Relaxed structures: Cmce KO(110) on Pnma PrScO3(100)

3 cells of KO(110) on 2 of PrScO3(100), with [1-1-2] along [010]; the film is strained by +1.8% and −4.2% in the plane and +1.2% along its normal. The learned potential PET-MAD placed the film on the substrate, for up to three pairs of terminations. DFT then relaxed up to 6 Å on each side of the interface, with the rest of the substrate held and the rest of the film rigid, and the same atoms of each slab alone.

The interface (48 K, 132 O, 28 Pr and 28 Sc atoms), relaxed in r2SCAN+rVV10:
236
Lattice="0 8.0379 0 -11.2169 0 0 0 0 53.76" pbc="T T F"
O -7.556 0.114 7.412
O -1.947 0.114 7.412
O -7.555 3.905 7.409
O -1.947 3.905 7.409
O -10.725 2.012 8.026
O -5.116 2.012 8.026
Pr -8.321 6.031 8.105
Pr -2.713 6.031 8.105
Sc -5.774 0.099 8.356
Sc -0.166 0.099 8.356
Sc -5.777 3.925 8.354
Sc -0.168 3.925 8.354
O -5.988 6.031 8.396
O -0.379 6.031 8.396
Pr -8.444 2.014 8.465
Pr -2.836 2.014 8.465
O -9.598 4.414 9.468
O -3.99 4.414 9.468
O -9.598 7.642 9.469
O -3.989 7.642 9.469
O -6.712 0.393 10.081
O -1.104 0.393 10.081
O -6.714 3.623 10.08
O -1.106 3.623 10.08
Pr -11.119 6.029 10.882
Pr -5.51 6.029 10.882
O -8.975 2.011 10.976
O -3.366 2.011 10.976
Sc -8.447 0.016 11.184
Sc -2.839 0.016 11.184
Sc -8.447 4.005 11.184
Sc -2.839 4.005 11.184
O -7.88 6.03 11.317
O -2.271 6.03 11.317
Pr -5.677 2.01 11.517
Pr -0.068 2.01 11.517
O -10.096 4.461 12.377
O -4.488 4.461 12.377
O -10.096 7.596 12.377
O -4.488 7.596 12.377
O -7.292 0.442 12.947
O -1.683 0.442 12.947
O -7.292 3.577 12.947
O -1.683 3.577 12.947
Pr -8.491 6.028 13.8
Pr -2.883 6.028 13.8
O -10.633 2.01 13.9
O -5.025 2.01 13.9
Sc -5.608 0 14.113
Sc 0 0 14.113
Sc -5.608 4.019 14.113
Sc 0 4.019 14.113
O -6.192 6.028 14.326
O -0.584 6.028 14.326
Pr -8.334 2.01 14.426
Pr -2.726 2.01 14.426
O -9.534 4.461 15.28
O -3.925 4.461 15.28
O -9.534 7.596 15.28
O -3.925 7.596 15.28
O -6.729 0.442 15.849
O -1.121 0.442 15.849
O -6.729 3.577 15.849
O -1.121 3.577 15.849
Pr -11.138 6.028 16.703
Pr -5.53 6.028 16.703
O -8.996 2.01 16.802
O -3.388 2.01 16.802
Sc -8.413 0 17.015
Sc -2.804 0 17.015
Sc -8.413 4.019 17.015
Sc -2.804 4.019 17.015
O -7.829 6.028 17.228
O -2.221 6.028 17.228
Pr -5.687 2.01 17.328
Pr -0.079 2.01 17.328
O -10.096 4.461 18.182
O -4.488 4.461 18.182
O -10.096 7.596 18.182
O -4.488 7.596 18.182
O -7.292 0.442 18.751
O -1.683 0.442 18.751
O -7.292 3.577 18.751
O -1.683 3.577 18.751
Pr -8.491 6.028 19.605
Pr -2.883 6.028 19.605
O -10.633 2.01 19.705
O -5.025 2.01 19.705
Sc -5.608 0 19.918
Sc 0 0 19.918
Sc -5.608 4.019 19.918
Sc 0 4.019 19.918
O -6.192 6.028 20.131
O -0.584 6.028 20.131
Pr -8.334 2.01 20.23
Pr -2.726 2.01 20.23
O -9.534 4.461 21.084
O -3.925 4.461 21.084
O -9.534 7.596 21.084
O -3.925 7.596 21.084
O -6.737 0.441 21.648
O -1.137 0.429 21.637
O -1.139 3.551 21.636
O -6.729 3.593 21.652
Pr -5.535 6.024 22.448
Pr -11.141 6.063 22.487
O -8.975 2.02 22.622
O -3.391 2 22.685
Sc -8.416 0.011 22.847
Sc -8.388 4.018 22.834
Sc -2.774 4.008 22.824
Sc -2.785 8.024 22.816
O -7.83 6.033 23.025
O -2.237 6.017 23.043
Pr -5.742 2.014 23.172
Pr -0.08 1.975 23.174
O -4.53 4.438 23.922
O -4.512 7.601 23.94
O -10.084 4.502 23.961
O -10.143 7.649 23.951
O -1.622 0.397 24.517
O -1.606 3.597 24.546
O -7.277 0.418 24.571
O -7.273 3.586 24.59
Pr -8.473 6.028 25.401
Pr -2.793 5.987 25.465
O -5.225 1.985 25.637
O -10.729 2.061 25.577
Sc -11.053 4.123 25.641
Sc -5.464 4.105 25.643
Sc -5.518 7.924 25.602
Sc -11.155 8.025 25.81
Pr -2.807 1.929 25.904
O -0.554 6.016 26.047
O -6.232 6.006 26.092
Pr -8.403 1.994 26.169
O -3.707 4.142 26.577
O -9.309 7.823 26.619
O -3.862 7.762 26.715
O -9.353 4.251 26.779
O -0.96 0.634 27.641
O -1.866 1.747 28.049
O -7.173 1.75 28.259
K -4.644 2.255 28.496
K -5.685 6.693 28.604
K -10.945 2.787 28.792
O -8.509 1.904 28.91
K -2.718 7.385 29.003
K -9.698 7.713 28.964
K -7.655 4.34 29.102
O -5.133 4.435 29.619
O -3.973 5.366 29.718
K -2.836 3.374 30.69
K -6.732 0.831 30.814
O -4.184 0.987 30.785
O -8.067 6.497 30.781
O -0.245 3.747 31.179
K -10.536 5.915 31.157
O -0.53 2.351 31.589
O -8.171 5.261 31.642
K -9.181 2.756 31.741
K -5.464 5.603 31.797
K -1.928 0.288 31.908
O -4.456 8.015 31.863
K -4.903 2.103 33.244
O -0.024 7.027 33.313
K -8.567 7.358 33.323
O -7.458 1.676 33.362
O -3.679 4.376 33.43
K -1.215 4.651 33.416
K -0.053 1.54 34.194
O -8.674 1.891 34.216
K -7.53 4.22 34.194
O -4.936 4.57 34.216
K -3.792 6.899 34.194
O -1.196 7.249 34.216
K -6.897 0.649 35.758
O -4.336 0.986 35.755
K -3.158 3.328 35.758
O -0.597 3.665 35.755
K -10.636 6.008 35.758
O -8.075 6.344 35.755
K -1.937 0.105 36.622
O -0.76 2.443 36.625
K -9.414 2.785 36.622
O -8.238 5.123 36.625
K -5.676 5.464 36.622
O -4.499 7.802 36.625
O -7.639 1.544 38.167
K -5.04 1.89 38.189
O -3.9 4.223 38.167
K -1.301 4.569 38.189
O -0.161 6.903 38.167
K -8.779 7.248 38.189
K -0.189 1.443 39.05
K -7.667 4.122 39.05
K -3.928 6.801 39.05
O -8.811 1.793 39.072
O -5.072 4.472 39.072
O -1.333 7.152 39.072
K -7.033 0.551 40.614
O -4.472 0.888 40.612
K -3.294 3.231 40.614
O -0.733 3.567 40.612
K -10.772 5.91 40.614
O -8.211 6.246 40.612
K -2.073 0.008 41.478
O -0.897 2.346 41.481
K -9.551 2.687 41.478
O -8.374 5.025 41.481
K -5.812 5.366 41.478
O -4.636 7.704 41.481
K -5.144 1.828 43.03
K -1.405 4.507 43.03
K -8.883 7.186 43.03
O -7.72 1.487 43.1
O -3.981 4.166 43.1
O -0.242 6.845 43.1
K -0.314 1.361 43.841
K -7.792 4.04 43.841
K -4.053 6.719 43.841
O -8.942 1.682 43.963
O -5.203 4.362 43.963
O -1.464 7.041 43.963
O -4.533 0.817 45.374
O -0.794 3.497 45.374
O -8.272 6.176 45.374
K -7.078 0.521 45.51
K -3.339 3.201 45.51
K -10.817 5.88 45.51
O -1.031 2.24 46.161
O -8.509 4.919 46.161
O -4.77 7.598 46.161
K -2.309 0.095 46.35
K -9.787 2.774 46.35
K -6.048 5.453 46.35

The strained slab of Cmce KO(110) alone (48 K and 48 O atoms), relaxed in r2SCAN+rVV10:
96
Lattice="0 8.0379 0 -11.2169 0 0 0 0 32" pbc="T T F"
K -4.877 2.267 7.047
K -1.138 4.946 7.047
K -8.616 7.624 7.048
O -7.309 1.754 7.269
O -3.57 4.434 7.269
O -11.048 7.113 7.27
K -11.214 1.573 7.928
K -7.475 4.253 7.929
K -3.736 6.932 7.929
O -8.6 1.918 8.018
O -4.862 4.598 8.018
O -1.122 7.277 8.018
O -4.178 1.059 9.459
O -0.439 3.738 9.459
O -7.917 6.418 9.459
K -6.768 0.743 9.572
K -3.029 3.422 9.572
K -10.507 6.101 9.572
O -0.662 2.526 10.321
O -8.14 5.205 10.322
O -4.401 7.884 10.321
K -1.823 0.177 10.392
K -9.301 2.856 10.392
K -5.561 5.536 10.392
K -4.872 1.991 11.917
K -1.133 4.67 11.917
K -8.611 7.35 11.917
O -7.451 1.678 11.971
O -3.712 4.357 11.971
O -11.19 7.036 11.971
K -0.05 1.528 12.793
O -8.672 1.879 12.815
K -7.528 4.208 12.793
O -4.933 4.558 12.815
K -3.789 6.887 12.793
O -1.194 7.237 12.815
K -6.894 0.637 14.357
O -4.333 0.974 14.355
K -3.155 3.316 14.357
O -0.594 3.653 14.355
K -10.633 5.996 14.357
O -8.072 6.332 14.355
K -1.934 0.093 15.221
O -0.757 2.432 15.225
K -9.412 2.773 15.221
O -8.235 5.111 15.225
K -5.673 5.452 15.221
O -4.497 7.79 15.225
O -7.637 1.532 16.766
K -5.037 1.878 16.788
O -3.898 4.212 16.766
K -1.298 4.557 16.788
O -0.159 6.891 16.766
K -8.776 7.236 16.788
K -0.186 1.431 17.649
K -7.664 4.11 17.649
K -3.925 6.789 17.649
O -8.808 1.781 17.671
O -5.069 4.46 17.671
O -1.33 7.14 17.671
K -7.031 0.539 19.213
O -4.47 0.876 19.211
K -3.292 3.219 19.213
O -0.731 3.555 19.211
K -10.77 5.898 19.213
O -8.208 6.234 19.211
O -0.894 2.334 20.081
K -9.548 2.675 20.078
O -8.372 5.013 20.081
K -5.809 5.354 20.078
O -4.633 7.692 20.081
K -2.07 8.034 20.078
K -5.141 1.816 21.629
K -1.402 4.495 21.629
K -8.88 7.175 21.629
O -7.718 1.475 21.7
O -3.979 4.154 21.7
O -0.24 6.833 21.7
K -0.311 1.349 22.44
K -7.789 4.028 22.44
K -4.05 6.707 22.44
O -8.939 1.67 22.562
O -5.2 4.35 22.562
O -1.461 7.029 22.562
O -4.53 0.805 23.974
O -0.791 3.485 23.974
O -8.269 6.164 23.974
K -7.075 0.509 24.109
K -3.336 3.189 24.109
K -10.814 5.868 24.109
O -1.028 2.228 24.761
O -8.506 4.907 24.761
O -4.767 7.586 24.761
K -2.307 0.083 24.949
K -9.785 2.762 24.949
K -6.046 5.441 24.949
